Computed properties of Ra2LaMoO6 (Fm-3m)

Ra2LaMoO6 was built from Ra2YMoO6 (Fm-3m; itself a constructed crystal) by replacing Y by La.

Method
PBEsol: plane-wave DFT (our DFT code), gave the structure
PET-MAD-S 1.6: machine-learned potential, relaxed for itself
r2SCAN-L: meta-GGA DFT (VASP), relaxed for itself

Computing times, on virtual CPUs of a shared Intel Xeon server
Method | k-points | One run
PBEsol (our DFT code) | 7×7×7 | 46 s on 1 CPU
r2SCAN-L (VASP) | 7×7×7 | not given
r2SCAN (our DFT code) | 7×7×7 | 36 s on 1 CPU
PET-MAD-S 1.6 | n/a | under 1 s on 1 CPU
One run is the wall time to compute the 10-atom cell from scratch, at fixed geometry with those k-points, plus any analysis of its bands, orbitals and charges, which differs between methods.

r2SCAN-L is an orbital-free form of r2SCAN, which takes the density's Laplacian in place of the kinetic energy density. The density of states is a broadened average over interpolated bands, and can be 20% or more from the value at the Fermi level itself.

Structure
The crystal is cubic (Fm-3m). Its primitive cell in extended XYZ format, in Å:
10
Lattice="-3.0511 -3.0511 4.3148 -3.0511 3.0511 4.3148 -6.1021 0 0" pbc="T T T"
O -4.717 -1.385 4.315
O -7.487 1.385 4.315
O -4.717 1.385 4.315
O -7.487 -1.385 4.315
O -6.102 0 2.356
O -6.102 0 6.274
La 0 0 0
Mo -6.102 0 4.315
Ra -3.051 0 2.157
Ra -9.153 0 6.472

Properties
Method | Formation energy (eV/atom) | Volume per atom (Å³) | Bulk modulus (GPa) | Density of states at E_F (states/eV per atom)
PBEsol | −2.747 | 16.07 | n/a | 0.37
PET-MAD-S 1.6 | n/a | 16.44 | 107 | n/a
r2SCAN-L | n/a | 16.46 | n/a | 0.44

It has no band gap in PBEsol. r2SCAN in our DFT code disagrees on the bulk modulus, giving 134 GPa. The hybrid HSE06 in the program VASP has no result, as it failed a test of convergence.

Stability
At 0 K, PBEsol finds it unstable, with imaginary vibration at the zone centre (down to 40i cm⁻¹), though r2SCAN in our DFT code finds no imaginary vibration at the zone centre.